Relaxed point defects in Ga27As26N (P1)

Each is one defect in a periodic cell, named by the atoms that it adds and removes. Nearby atoms may have rearranged, and its site needn't be the most stable one. Unless it was free, the lattice is the bulk crystal's, which may come from another functional.

One N vacancy (As52Ga54N, charge -3), loosely relaxed in r2SCAN:
107
Lattice="-13.7637 0.0011 0.0001 -5.7343 13.1321 0.0014 -1.1463 -5.314 -13.2642" pbc="T T T"
Ga -8.028 -5.281 -13.228
As -13.775 5.422 -12.862
As -6.878 5.449 -12.916
Ga -18.337 4.664 -12.772
Ga -11.461 4.652 -12.761
As -11.461 2.242 -12.379
As -4.575 2.247 -12.397
Ga -16.045 1.438 -12.273
Ga -9.147 1.413 -12.268
Ga -13.796 -1.737 -11.766
As -16.108 -0.948 -11.781
As -9.24 -0.947 -11.672
Ga -6.901 -1.716 -11.645
As -13.782 -4.165 -11.431
As -6.903 -4.161 -11.378
Ga -17.186 8.238 -11.265
Ga -10.324 8.219 -11.291
As -17.21 5.794 -10.919
As -10.31 5.788 -10.921
Ga -14.946 4.922 -10.752
Ga -8.023 4.941 -10.817
As -14.967 2.491 -10.361
As -8.023 2.553 -10.448
Ga -12.653 1.749 -10.279
Ga -5.754 1.71 -10.315
As -12.771 -0.643 -9.872
As -5.784 -0.652 -9.732
Ga -3.369 -1.277 -9.502
As -10.334 -3.674 -9.448
As -9.162 9.348 -9.428
Ga -6.894 8.443 -9.319
Ga -13.819 8.507 -9.262
Ga -10.357 -1.006 -9.2
As -6.86 6.014 -8.969
As -13.754 6.051 -8.954
Ga -18.321 5.175 -8.836
Ga -11.453 5.176 -8.833
Ga -9.078 1.388 -8.494
As -11.347 2.749 -8.481
As -4.556 2.749 -8.446
Ga -16.093 1.679 -8.277
N -2.344 -0.357 -7.969
Ga -14.152 -1 -7.871
Ga -7.435 -0.78 -7.673
As -19.554 9.647 -7.525
As -12.673 9.725 -7.492
Ga -17.219 8.787 -7.409
Ga -10.398 8.8 -7.386
As -17.229 6.353 -7.013
As -10.332 6.364 -7.016
Ga -8.056 5.444 -6.911
Ga -14.946 5.476 -6.91
As -8.086 3.009 -6.618
Ga -10.053 -1.052 -6.519
As -14.927 3.033 -6.539
Ga -12.594 2.271 -6.435
Ga -5.765 2.33 -6.349
Ga -3.299 -0.778 -6.209
As -12.589 -0.147 -6.136
As -5.652 -0.073 -6.058
As -9.151 9.929 -5.608
Ga -13.785 9.002 -5.455
Ga -6.894 9.024 -5.453
As -16.073 9.81 -5.526
As -13.771 6.58 -5.058
As -6.902 6.603 -5.071
Ga -11.464 5.806 -4.93
Ga -4.595 5.838 -4.913
As -11.458 3.398 -4.565
Ga -9.149 2.568 -4.464
As -4.578 3.437 -4.511
Ga -16.034 2.63 -4.396
As -9.207 0.134 -4.282
As -2.262 0.205 -4.163
Ga -13.706 -0.562 -4.013
Ga -6.862 -0.559 -3.988
As -12.633 10.145 -3.594
As -5.747 10.147 -3.59
Ga -10.319 9.404 -3.5
Ga -17.212 9.349 -3.445
As -17.206 6.937 -3.067
As -10.316 6.971 -3.11
Ga -8.032 6.118 -2.968
Ga -14.906 6.136 -2.947
As -8.054 3.709 -2.555
Ga -12.596 2.944 -2.457
As -14.914 3.736 -2.51
Ga -5.746 2.941 -2.418
Ga -10.275 -0.259 -2.086
As -12.591 0.525 -2.129
As -5.75 0.515 -2.085
Ga -3.44 -0.275 -2.045
As -16.05 10.468 -1.609
As -9.178 10.455 -1.612
Ga -6.88 9.649 -1.493
Ga -13.754 9.657 -1.482
As -13.75 7.244 -1.105
As -6.892 7.234 -1.123
Ga -4.589 6.45 -0.971
Ga -11.441 6.473 -0.985
As -11.462 4.056 -0.592
As -4.641 4.05 -0.537
Ga -9.135 3.278 -0.369
Ga -2.338 3.262 -0.4
As -9.177 0.836 -0.156
As -2.298 0.832 -0.162
Ga -13.749 0.04 -0.031

One N vacancy (As52Ga54N, charge +1), loosely relaxed in r2SCAN:
107
Lattice="-13.7637 0.0011 0.0001 -5.7343 13.1321 0.0014 -1.1463 -5.314 -13.2642" pbc="T T T"
As -13.783 5.408 -12.865
As -6.887 5.441 -12.907
Ga -18.352 4.65 -12.782
Ga -11.474 4.659 -12.771
As -11.473 2.247 -12.398
As -4.593 2.236 -12.398
Ga -16.055 1.432 -12.269
Ga -9.207 1.382 -12.26
Ga -13.738 -1.76 -11.76
As -16.047 -0.954 -11.793
Ga -6.914 -1.772 -11.746
As -9.237 -0.971 -11.626
As -13.776 -4.18 -11.432
As -6.893 -4.184 -11.43
Ga -17.209 8.17 -11.336
Ga -10.311 8.213 -11.309
As -17.207 5.751 -10.931
As -10.322 5.786 -10.926
Ga -14.942 4.889 -10.765
Ga -8.034 4.973 -10.812
As -8.026 2.529 -10.451
As -14.95 2.456 -10.36
Ga -12.642 1.707 -10.337
Ga -5.72 1.757 -10.285
As -5.645 -0.656 -9.946
As -12.688 -0.665 -9.843
Ga -3.241 -1.317 -9.536
As -16.092 9.304 -9.458
Ga -13.819 8.449 -9.365
As -9.143 9.333 -9.443
Ga -10.334 -1.352 -9.315
Ga -6.876 8.44 -9.324
As -13.801 6.044 -8.958
As -6.86 6.016 -8.959
Ga -11.494 5.278 -8.853
Ga -18.32 5.197 -8.84
As -11.54 2.845 -8.464
As -4.512 2.761 -8.452
Ga -9.204 2.408 -8.382
Ga -16.053 1.663 -8.278
N -2.315 -0.376 -7.978
Ga -14.137 -1.038 -7.875
Ga -6.575 -1.29 -7.845
As -12.65 9.499 -7.495
As -19.561 9.635 -7.509
Ga -10.295 8.748 -7.384
Ga -17.253 8.754 -7.392
As -17.242 6.34 -6.996
As -10.333 6.344 -6.999
Ga -14.962 5.486 -6.892
Ga -8.026 5.57 -6.872
As -14.961 3.045 -6.519
Ga -10.334 -0.903 -6.43
Ga -5.723 2.35 -6.399
As -8.028 3.141 -6.441
Ga -12.648 2.321 -6.337
Ga -3.252 -0.804 -6.211
As -12.687 -0.095 -6.115
As -5.651 -0.054 -6.025
As -16.085 9.892 -5.595
As -9.155 9.931 -5.599
Ga -13.825 9.025 -5.4
Ga -6.893 9.049 -5.423
As -13.801 6.603 -5.049
As -6.892 6.645 -5.013
Ga -4.602 5.834 -4.899
Ga -11.489 5.852 -4.909
As -11.485 3.446 -4.524
As -4.599 3.426 -4.518
Ga -16.056 2.634 -4.377
Ga -9.213 2.591 -4.36
As -9.24 0.152 -4.33
As -2.275 0.211 -4.17
Ga -13.732 -0.573 -3.96
Ga -6.923 -0.592 -3.98
As -12.637 10.138 -3.585
As -5.752 10.15 -3.572
Ga -17.212 9.384 -3.475
Ga -10.32 9.402 -3.49
As -17.215 6.967 -3.078
As -10.331 6.98 -3.092
Ga -14.932 6.138 -2.938
Ga -8.056 6.129 -2.935
As -14.93 3.741 -2.509
As -8.058 3.723 -2.501
Ga -12.624 2.946 -2.424
Ga -5.759 2.924 -2.43
Ga -10.302 -0.28 -2.108
Ga -3.457 -0.285 -2.055
As -12.604 0.531 -2.113
As -5.769 0.502 -2.121
As -16.056 10.46 -1.62
As -9.185 10.455 -1.612
Ga -6.894 9.642 -1.478
Ga -13.766 9.651 -1.474
As -13.776 7.245 -1.103
As -6.908 7.227 -1.085
Ga -11.474 6.467 -0.988
Ga -4.601 6.454 -0.983
As -4.622 4.045 -0.58
As -11.456 4.057 -0.586
Ga -2.32 3.247 -0.397
Ga -9.163 3.251 -0.344
As -9.178 0.814 -0.188
As -2.31 0.824 -0.177
Ga -13.768 0.036 -0.021
Ga -6.892 0.002 -0.005

One N vacancy (As52Ga54N, charge -1), relaxed in r2SCAN:
107
Lattice="-13.7637 0.0011 0.0001 -5.7343 13.1321 0.0014 -1.1463 -5.314 -13.2642" pbc="T T T"
Ga -8.003 -5.282 -13.233
As -13.779 5.427 -12.862
As -6.899 5.438 -12.896
Ga -11.469 4.666 -12.774
Ga -18.357 4.676 -12.733
Ga -9.164 1.462 -12.35
As -11.484 2.255 -12.407
As -4.624 2.252 -12.356
Ga -16.095 1.444 -12.272
As -9.188 -0.914 -11.859
Ga -13.803 -1.737 -11.759
As -16.126 -0.933 -11.751
Ga -6.873 -1.722 -11.675
As -13.765 -4.158 -11.417
As -6.895 -4.155 -11.382
Ga -10.319 8.223 -11.299
Ga -17.161 8.301 -11.246
As -17.203 5.837 -10.903
As -10.328 5.8 -10.931
Ga -14.956 4.929 -10.759
Ga -8.058 4.934 -10.803
As -8.076 2.518 -10.456
As -15.023 2.501 -10.372
Ga -5.794 1.698 -10.26
Ga -12.721 1.786 -10.338
As -12.739 -0.602 -9.894
As -5.87 -0.676 -9.676
Ga -10.261 -0.886 -9.589
Ga -3.377 -1.29 -9.468
As -10.295 -3.557 -9.419
As -9.154 9.341 -9.431
Ga -6.887 8.439 -9.319
Ga -13.824 8.509 -9.289
As -6.868 6 -8.975
As -13.791 6.07 -8.961
Ga -11.486 5.26 -8.856
Ga -18.317 5.194 -8.83
Ga -9.421 1.555 -8.604
As -11.527 2.847 -8.507
As -4.558 2.754 -8.436
Ga -16.094 1.67 -8.269
N -2.316 -0.366 -7.963
Ga -14.107 -1.014 -7.873
Ga -7.328 -1.157 -7.522
As -19.554 9.643 -7.52
Ga -17.21 8.844 -7.408
Ga -10.306 8.752 -7.372
As -12.621 9.534 -7.448
Ga -8.086 5.374 -6.954
As -10.333 6.334 -7.009
As -17.225 6.392 -7.012
Ga -14.954 5.481 -6.906
As -8.162 2.899 -6.671
As -14.947 3.032 -6.533
Ga -12.62 2.282 -6.402
Ga -5.812 2.293 -6.385
Ga -9.783 -0.963 -6.219
Ga -3.271 -0.805 -6.208
As -12.454 -0.143 -6.18
As -5.657 -0.103 -6.024
As -9.132 9.916 -5.594
Ga -6.89 8.987 -5.455
As -16.024 9.838 -5.535
Ga -13.773 8.942 -5.398
As -6.926 6.553 -5.108
As -13.782 6.54 -5.033
Ga -11.469 5.801 -4.919
Ga -4.604 5.839 -4.922
As -11.467 3.397 -4.552
Ga -9.161 2.589 -4.456
As -4.615 3.423 -4.547
Ga -2.3 2.629 -4.404
As -2.216 0.204 -4.195
Ga -13.634 -0.58 -4.053
As -9.126 0.186 -4.1
Ga -6.802 -0.57 -3.91
As -12.625 10.132 -3.572
As -5.733 10.138 -3.614
Ga -10.312 9.397 -3.491
Ga -17.197 9.37 -3.445
As -17.206 6.95 -3.084
As -10.324 6.97 -3.11
Ga -8.041 6.127 -2.987
Ga -14.924 6.116 -2.931
As -8.045 3.725 -2.58
Ga -12.616 2.931 -2.453
As -14.932 3.719 -2.513
Ga -5.736 2.956 -2.42
As -12.594 0.509 -2.119
As -5.683 0.535 -2.06
Ga -10.296 -0.287 -1.991
Ga -3.38 -0.274 -2.049
As -16.058 10.445 -1.576
As -9.171 10.464 -1.616
Ga -13.757 9.65 -1.467
Ga -6.871 9.67 -1.511
As -6.881 7.259 -1.172
As -13.778 7.239 -1.095
Ga -11.468 6.47 -0.999
Ga -4.586 6.479 -0.978
As -11.492 4.055 -0.597
As -4.612 4.074 -0.55
Ga -9.181 3.261 -0.45
Ga -2.321 3.26 -0.39
As -2.275 0.837 -0.151
As -9.154 0.845 -0.134
Ga -13.74 0.032 -0.009

One N vacancy (As52Ga54N, charge -2, atomic moments summing to 0.6 μB), relaxed in r2SCAN:
107
Lattice="-13.7637 0.0011 0.0001 -5.7343 13.1321 0.0014 -1.1463 -5.314 -13.2642" pbc="T T T"
Ga -8.034 -5.293 -13.25
As -13.774 5.417 -12.864
As -6.877 5.439 -12.915
Ga -18.334 4.664 -12.784
Ga -11.459 4.654 -12.758
As -11.459 2.243 -12.37
As -4.556 2.254 -12.411
Ga -16.027 1.442 -12.272
Ga -9.158 1.406 -12.224
Ga -13.784 -1.751 -11.769
As -16.087 -0.944 -11.784
Ga -6.894 -1.732 -11.662
As -9.239 -0.957 -11.598
As -13.787 -4.176 -11.439
As -6.901 -4.173 -11.399
Ga -17.206 8.193 -11.311
Ga -10.32 8.213 -11.297
As -17.204 5.768 -10.923
As -10.303 5.78 -10.917
Ga -14.934 4.908 -10.752
Ga -8.018 4.942 -10.809
As -14.94 2.475 -10.351
As -8.006 2.545 -10.421
Ga -12.618 1.736 -10.264
Ga -5.722 1.74 -10.331
As -12.759 -0.659 -9.864
As -5.712 -0.635 -9.811
Ga -3.324 -1.284 -9.515
As -16.076 9.329 -9.454
As -3.421 -3.783 -9.44
Ga -6.893 8.438 -9.324
Ga -13.786 8.474 -9.279
Ga -10.408 -1.26 -9.194
As -6.859 6.017 -8.962
As -13.73 6.021 -8.949
Ga -11.421 5.145 -8.823
Ga -18.323 5.174 -8.839
As -11.295 2.7 -8.453
Ga -8.937 1.478 -8.354
As -4.541 2.752 -8.443
Ga -16.083 1.677 -8.276
N -2.342 -0.356 -7.976
Ga -14.169 -1.013 -7.878
Ga -7.303 -0.724 -7.83
As -19.57 9.641 -7.52
As -12.697 9.768 -7.523
Ga -17.252 8.747 -7.405
Ga -10.41 8.824 -7.405
As -17.233 6.332 -7.008
As -10.341 6.384 -7.013
Ga -14.941 5.482 -6.906
Ga -8.056 5.5 -6.896
Ga -10.306 -1.018 -6.52
As -14.927 3.041 -6.536
As -8.047 3.08 -6.544
Ga -12.596 2.298 -6.421
Ga -5.737 2.361 -6.336
Ga -3.303 -0.775 -6.226
As -12.681 -0.117 -6.117
As -5.66 -0.049 -6.086
As -16.094 9.821 -5.558
As -9.163 9.939 -5.619
Ga -13.791 9.037 -5.472
Ga -6.908 9.032 -5.442
As -13.777 6.61 -5.064
As -6.899 6.618 -5.048
Ga -11.47 5.833 -4.923
Ga -4.594 5.842 -4.905
As -11.466 3.421 -4.552
As -4.563 3.447 -4.495
As -9.231 0.146 -4.352
Ga -16.023 2.637 -4.387
Ga -9.161 2.593 -4.427
As -2.286 0.211 -4.168
Ga -13.746 -0.573 -3.978
Ga -6.886 -0.564 -4.03
As -5.761 10.143 -3.578
As -12.635 10.151 -3.604
Ga -17.222 9.362 -3.454
Ga -10.319 9.411 -3.504
As -17.202 6.951 -3.072
As -10.314 6.982 -3.101
Ga -8.035 6.123 -2.948
Ga -14.902 6.151 -2.947
As -14.911 3.749 -2.507
As -8.057 3.717 -2.509
Ga -12.6 2.95 -2.448
Ga -5.748 2.94 -2.417
Ga -10.29 -0.265 -2.132
Ga -3.464 -0.274 -2.053
As -12.604 0.53 -2.128
As -5.776 0.511 -2.115
As -16.05 10.474 -1.623
As -9.184 10.458 -1.611
Ga -6.892 9.635 -1.48
Ga -13.753 9.663 -1.489
As -6.896 7.22 -1.086
As -13.743 7.254 -1.105
Ga -11.438 6.479 -0.981
Ga -4.584 6.454 -0.974
As -11.459 4.061 -0.584
As -4.635 4.051 -0.544
Ga -2.33 3.262 -0.396
Ga -9.149 3.269 -0.323
As -9.184 0.822 -0.183
As -2.31 0.83 -0.172
Ga -13.764 0.031 -0.033

One N vacancy (As52Ga54N, charge -4, atomic moments summing to 0.6 μB), loosely relaxed in r2SCAN:
107
Lattice="-13.7637 0.0011 0.0001 -5.7343 13.1321 0.0014 -1.1463 -5.314 -13.2642" pbc="T T T"
Ga -8.035 -5.278 -13.228
As -13.774 5.422 -12.863
As -6.883 5.449 -12.91
Ga -18.348 4.648 -12.777
Ga -11.458 4.651 -12.752
As -11.46 2.239 -12.376
As -4.589 2.234 -12.397
Ga -16.055 1.431 -12.271
Ga -9.14 1.416 -12.246
Ga -13.768 -1.727 -11.755
As -16.088 -0.955 -11.788
Ga -6.893 -1.721 -11.666
As -9.227 -0.956 -11.706
As -13.769 -4.163 -11.427
As -6.899 -4.168 -11.378
Ga -10.317 8.22 -11.279
Ga -17.18 8.21 -11.25
As -17.214 5.766 -10.925
As -10.305 5.786 -10.911
Ga -14.944 4.908 -10.753
Ga -8.022 4.914 -10.807
As -14.963 2.477 -10.362
As -8.052 2.53 -10.39
Ga -12.648 1.725 -10.272
Ga -5.771 1.707 -10.31
As -12.714 -0.666 -9.86
As -5.768 -0.662 -9.757
Ga -3.364 -1.272 -9.517
As -10.335 -3.708 -9.448
As -9.153 9.348 -9.417
Ga -6.886 8.443 -9.318
Ga -13.821 8.492 -9.263
Ga -10.221 -1.06 -9.216
As -13.759 6.043 -8.957
As -6.864 6.015 -8.964
Ga -18.324 5.18 -8.832
Ga -11.465 5.17 -8.829
As -11.364 2.757 -8.48
Ga -9.134 1.342 -8.381
As -4.56 2.751 -8.448
Ga -16.101 1.677 -8.282
N -2.35 -0.355 -7.976
Ga -14.153 -0.99 -7.881
Ga -7.502 -0.845 -7.77
As -19.558 9.654 -7.52
As -12.659 9.693 -7.498
Ga -17.215 8.808 -7.392
Ga -10.394 8.779 -7.381
As -17.23 6.364 -7.007
As -10.323 6.351 -7.016
Ga -8.043 5.449 -6.891
Ga -14.95 5.48 -6.907
Ga -10.042 -0.9 -6.552
As -8.088 3.028 -6.611
As -14.94 3.039 -6.541
Ga -12.609 2.281 -6.437
Ga -5.78 2.314 -6.359
Ga -3.323 -0.767 -6.22
As -12.622 -0.133 -6.131
As -5.693 -0.094 -6.111
As -9.149 9.933 -5.614
Ga -13.8 9.017 -5.463
As -16.067 9.889 -5.546
Ga -6.888 9.044 -5.439
As -13.777 6.59 -5.056
As -6.896 6.627 -5.061
Ga -11.467 5.809 -4.933
Ga -4.596 5.836 -4.912
As -11.46 3.402 -4.564
Ga -9.141 2.579 -4.462
As -4.584 3.43 -4.526
Ga -16.042 2.629 -4.399
As -9.21 0.154 -4.248
As -2.282 0.207 -4.158
Ga -6.867 -0.554 -4.01
Ga -13.722 -0.547 -4.009
As -12.632 10.147 -3.598
As -5.735 10.16 -3.58
Ga -17.191 9.361 -3.472
Ga -10.317 9.407 -3.505
As -17.204 6.946 -3.074
As -10.317 6.974 -3.11
Ga -8.028 6.131 -2.961
Ga -14.907 6.137 -2.946
As -8.05 3.723 -2.565
Ga -12.594 2.942 -2.457
As -14.913 3.736 -2.519
Ga -5.747 2.939 -2.431
Ga -10.258 -0.252 -2.064
As -12.587 0.523 -2.121
As -5.761 0.511 -2.092
Ga -3.45 -0.268 -2.039
As -16.054 10.467 -1.606
As -9.182 10.458 -1.609
Ga -13.755 9.661 -1.485
Ga -6.879 9.653 -1.492
As -13.752 7.246 -1.102
As -6.89 7.24 -1.109
Ga -4.589 6.445 -0.981
Ga -11.44 6.472 -0.984
As -4.631 4.043 -0.555
As -11.454 4.053 -0.597
Ga -9.123 3.282 -0.388
Ga -2.326 3.262 -0.405
As -2.297 0.831 -0.156
As -9.184 0.841 -0.133
Ga -13.744 0.044 -0.022

One As vacancy (As51Ga54N2, charge +3), loosely relaxed in r2SCAN:
107
Lattice="-13.7637 0.0011 0.0001 -5.7343 13.1321 0.0014 -1.1463 -5.314 -13.2642" pbc="T T T"
As -6.845 5.442 -12.969
As -13.783 5.421 -12.874
Ga -18.294 4.701 -12.759
Ga -11.469 4.7 -12.827
Ga -9.395 1.239 -12.617
As -11.514 2.294 -12.384
As -4.575 2.273 -12.437
Ga -16.017 1.425 -12.272
Ga -6.842 -1.752 -11.757
As -16.058 -0.948 -11.764
Ga -13.733 -1.752 -11.735
As -9.169 -0.951 -11.701
As -13.771 -4.176 -11.431
As -6.914 -4.167 -11.42
Ga -17.191 8.226 -11.302
Ga -10.33 8.259 -11.326
Ga -8.018 5.429 -10.908
As -17.161 5.792 -10.916
As -10.363 5.797 -10.934
Ga -14.905 4.891 -10.76
As -14.947 2.461 -10.354
Ga -5.312 1.585 -10.279
Ga -12.652 1.683 -10.306
As -12.641 -0.678 -9.82
As -5.792 -0.694 -9.806
Ga -10.249 -1.329 -9.454
Ga -3.291 -1.311 -9.508
As -16.034 9.324 -9.427
As -9.167 9.338 -9.442
Ga -13.77 8.424 -9.317
Ga -6.89 8.461 -9.331
As -13.729 5.996 -8.955
Ga -18.274 5.213 -8.851
As -6.837 6.002 -8.93
Ga -11.416 5.211 -8.804
As -11.425 2.751 -8.484
As -4.507 2.787 -8.396
Ga -16.027 1.65 -8.262
N -2.319 -0.377 -7.977
Ga -14.138 -1.049 -7.869
N -9.246 -0.433 -7.9
Ga -9.415 1.533 -7.862
Ga -7.277 -1.058 -7.811
As -19.569 9.631 -7.512
As -12.705 9.626 -7.505
Ga -17.255 8.787 -7.397
Ga -10.377 8.825 -7.398
As -17.223 6.367 -7.004
As -10.359 6.397 -6.995
Ga -14.941 5.495 -6.905
Ga -8.112 5.504 -6.904
As -8.042 3.05 -6.533
As -14.941 3.056 -6.53
Ga -12.634 2.314 -6.357
Ga -5.734 2.288 -6.34
Ga -3.319 -0.807 -6.24
Ga -10.263 -0.894 -6.143
As -12.646 -0.104 -6.123
As -5.749 -0.112 -6.116
As -16.067 9.863 -5.576
As -9.172 9.93 -5.613
Ga -13.797 9.007 -5.422
Ga -6.926 9.018 -5.449
As -6.905 6.598 -5.078
As -13.796 6.597 -5.049
Ga -11.492 5.843 -4.91
Ga -4.599 5.835 -4.919
As -11.461 3.438 -4.54
As -4.576 3.431 -4.53
Ga -16.035 2.631 -4.386
Ga -9.176 2.616 -4.369
As -9.176 0.194 -4.18
As -2.296 0.211 -4.208
Ga -13.75 -0.576 -3.991
Ga -6.856 -0.587 -3.981
As -12.64 10.141 -3.594
As -5.759 10.142 -3.613
Ga -17.219 9.394 -3.462
Ga -10.331 9.406 -3.508
As -17.209 6.974 -3.099
As -10.325 6.986 -3.106
Ga -8.056 6.131 -2.99
Ga -14.928 6.137 -2.946
As -14.912 3.744 -2.517
As -8.022 3.744 -2.522
Ga -5.728 2.929 -2.443
Ga -12.61 2.953 -2.446
Ga -3.441 -0.254 -2.076
As -12.61 0.536 -2.142
As -5.748 0.516 -2.113
Ga -10.317 -0.266 -2.039
As -16.05 10.469 -1.615
As -9.186 10.483 -1.645
Ga -13.758 9.661 -1.486
Ga -6.913 9.679 -1.531
As -13.773 7.256 -1.113
As -6.851 7.262 -1.149
Ga -4.562 6.426 -1.004
Ga -11.478 6.468 -1.014
As -4.58 4.039 -0.59
As -11.471 4.064 -0.583
Ga -2.276 3.248 -0.398
Ga -9.179 3.257 -0.408
As -9.173 0.838 -0.155
As -2.294 0.825 -0.181
Ga -6.883 0.019 -0.006
Ga -13.747 0.073 -0.047

One As vacancy (As51Ga54N2, charge -3), loosely relaxed in r2SCAN:
107
Lattice="-13.7637 0.0011 0.0001 -5.7343 13.1321 0.0014 -1.1463 -5.314 -13.2642" pbc="T T T"
As -13.8 5.419 -12.889
As -6.929 5.402 -12.929
Ga -18.384 4.631 -12.792
Ga -11.509 4.576 -12.749
As -4.551 2.212 -12.453
Ga -16.031 1.437 -12.303
As -11.189 2.217 -12.303
As -16.056 -0.954 -11.78
Ga -13.721 -1.737 -11.731
Ga -6.924 -1.725 -11.716
As -9.082 -0.577 -11.68
As -13.78 -4.181 -11.441
As -6.912 -4.162 -11.439
Ga -17.199 8.191 -11.326
Ga -10.341 8.202 -11.312
As -10.353 5.792 -10.96
Ga -8.189 4.633 -10.924
As -17.224 5.757 -10.946
Ga -14.961 4.873 -10.789
Ga -8.265 2.153 -10.625
Ga -5.886 1.649 -10.46
Ga -12.604 1.772 -10.379
As -14.952 2.442 -10.374
As -5.705 -0.714 -9.836
As -12.613 -0.635 -9.844
Ga -10.148 -1.318 -9.575
Ga -3.32 -1.334 -9.521
As -16.056 9.322 -9.458
As -9.146 9.305 -9.455
Ga -6.909 8.326 -9.364
Ga -13.794 8.412 -9.345
As -6.952 5.873 -9.09
As -13.763 5.988 -8.98
Ga -4.622 5.137 -8.88
Ga -11.442 5.162 -8.865
As -4.63 2.691 -8.551
Ga -9.226 1.561 -8.439
As -11.464 2.74 -8.435
Ga -16.133 1.664 -8.323
N -2.326 -0.381 -7.994
Ga -7.256 -1.056 -7.905
Ga -14.132 -1.041 -7.924
N -9.223 -0.461 -7.947
As -19.596 9.604 -7.568
As -12.693 9.612 -7.531
Ga -17.273 8.776 -7.427
Ga -10.367 8.774 -7.415
As -17.269 6.336 -7.059
Ga -8.058 5.459 -6.953
As -10.349 6.348 -7.026
Ga -14.978 5.477 -6.932
As -8.129 3.016 -6.605
As -15.007 3.037 -6.543
Ga -12.676 2.343 -6.39
Ga -5.795 2.343 -6.428
Ga -3.337 -0.806 -6.261
Ga -10.22 -0.833 -6.248
As -12.646 -0.092 -6.149
As -5.764 -0.086 -6.146
As -16.074 9.9 -5.62
As -9.173 9.921 -5.624
Ga -13.808 9.01 -5.454
Ga -6.907 9.012 -5.469
As -13.792 6.588 -5.078
As -6.92 6.595 -5.08
Ga -11.464 5.851 -4.907
Ga -4.604 5.85 -4.933
As -4.622 3.431 -4.551
As -11.483 3.435 -4.539
Ga -2.315 2.637 -4.394
Ga -9.16 2.654 -4.416
As -9.181 0.215 -4.21
As -2.304 0.202 -4.203
Ga -13.734 -0.577 -4.008
Ga -6.859 -0.578 -4.002
As -12.643 10.137 -3.608
As -5.769 10.143 -3.617
Ga -17.217 9.402 -3.501
Ga -10.317 9.389 -3.486
As -17.196 6.978 -3.11
As -10.296 6.97 -3.072
Ga -14.904 6.15 -2.948
Ga -7.956 6.219 -2.881
As -14.913 3.743 -2.524
As -8.047 3.783 -2.521
Ga -12.586 2.972 -2.411
Ga -5.755 2.961 -2.427
Ga -3.446 -0.307 -2.052
As -12.621 0.536 -2.124
As -5.747 0.522 -2.119
Ga -10.297 -0.231 -2.042
As -9.18 10.435 -1.603
As -16.07 10.483 -1.626
Ga -6.879 9.542 -1.512
Ga -13.778 9.655 -1.49
As -13.707 7.247 -1.118
Ga -4.669 6.524 -1.034
Ga -11.354 6.561 -0.867
As -6.978 7.211 -0.896
As -11.43 4.106 -0.563
As -4.607 4.084 -0.578
Ga -2.318 3.259 -0.407
Ga -9.074 3.428 -0.282
As -2.302 0.826 -0.175
As -9.167 0.928 -0.156
Ga -6.905 0.019 -0.006
Ga -5.736 13.122 -0.019

One As vacancy (As51Ga54N2, charge +1), relaxed in r2SCAN:
107
Lattice="-13.7637 0.0011 0.0001 -5.7343 13.1321 0.0014 -1.1463 -5.314 -13.2642" pbc="T T T"
Ga -13.391 7.706 -13.234
Ga -6.878 7.823 -13.224
As -13.783 5.37 -12.872
As -6.901 5.407 -12.869
Ga -11.429 4.639 -12.769
Ga -18.336 4.715 -12.734
As -11.474 2.234 -12.373
As -4.581 2.292 -12.383
Ga -9.184 1.406 -12.258
Ga -16.059 1.461 -12.258
As -16.094 -0.915 -11.752
Ga -13.797 -1.73 -11.729
Ga -6.859 -1.706 -11.731
As -9.195 -0.98 -11.734
Ga -11.273 -4.552 -11.62
As -13.724 -4.151 -11.444
As -6.881 -4.142 -11.374
Ga -10.283 8.2 -11.299
As -17.137 6.002 -11.033
As -10.313 5.773 -10.916
Ga -8.055 4.875 -10.761
Ga -14.972 4.925 -10.749
As -14.958 2.488 -10.354
Ga -12.647 1.733 -10.284
Ga -5.746 1.749 -10.301
As -8.075 2.443 -10.347
As -12.645 -0.657 -9.833
As -5.749 -0.638 -9.826
As -10.301 -3.751 -9.455
As -3.394 -3.786 -9.454
Ga -10.191 -1.278 -9.488
Ga -3.332 -1.291 -9.506
Ga -13.801 8.433 -9.289
Ga -6.853 8.424 -9.342
As -13.749 6.009 -8.952
As -6.861 6.002 -8.969
Ga -18.276 5.292 -8.919
Ga -11.439 5.193 -8.829
As -4.53 2.822 -8.484
As -11.434 2.761 -8.438
Ga -16.091 1.683 -8.282
Ga -9.202 1.688 -8.257
N -2.331 -0.357 -7.981
N -9.201 -0.345 -7.969
Ga -14.146 -1.034 -7.889
Ga -7.253 -1.015 -7.881
As -19.586 9.63 -7.502
As -12.667 9.654 -7.528
Ga -17.268 8.802 -7.431
Ga -10.345 8.798 -7.412
As -17.237 6.386 -7.011
As -10.343 6.375 -7.009
Ga -14.961 5.497 -6.901
Ga -8.061 5.495 -6.898
As -14.977 3.057 -6.521
As -8.078 3.061 -6.503
Ga -12.656 2.336 -6.371
Ga -5.745 2.383 -6.394
Ga -10.232 -0.81 -6.282
Ga -3.33 -0.793 -6.25
As -12.645 -0.087 -6.139
As -5.745 -0.052 -6.148
As -16.044 9.926 -5.644
As -9.166 9.933 -5.613
Ga -13.787 9.02 -5.468
Ga -6.928 8.992 -5.421
As -13.792 6.609 -5.059
As -6.941 6.56 -4.995
Ga -11.482 5.843 -4.916
Ga -4.612 5.847 -4.917
As -11.477 3.432 -4.53
As -4.607 3.443 -4.508
Ga -16.06 2.656 -4.372
As -9.159 0.213 -4.264
Ga -9.168 2.658 -4.346
As -2.305 0.226 -4.203
Ga -13.755 -0.586 -4.013
Ga -6.842 -0.603 -4.022
As -12.615 10.131 -3.623
As -5.758 10.138 -3.593
Ga -17.209 9.389 -3.537
Ga -10.3 9.388 -3.498
As -17.197 6.98 -3.099
As -10.32 6.961 -3.089
Ga -8.078 6.031 -2.856
Ga -14.913 6.147 -2.946
As -14.915 3.748 -2.503
Ga -10.533 -0.493 -2.423
Ga -12.604 2.978 -2.422
Ga -5.776 2.977 -2.408
As -8.137 3.584 -2.318
As -12.664 0.54 -2.101
As -5.74 0.534 -2.149
Ga -3.408 -0.283 -2.048
As -16.039 10.416 -1.612
As -9.171 10.457 -1.62
Ga -13.721 9.628 -1.526
Ga -6.877 9.64 -1.48
As -13.754 7.227 -1.094
As -6.896 7.229 -1.085
Ga -11.437 6.443 -0.976
Ga -4.575 6.505 -0.979
As -4.586 4.084 -0.577
As -11.459 4.019 -0.541
Ga -2.294 3.273 -0.383
As -2.287 0.841 -0.165
Ga -9.303 2.847 -0.073
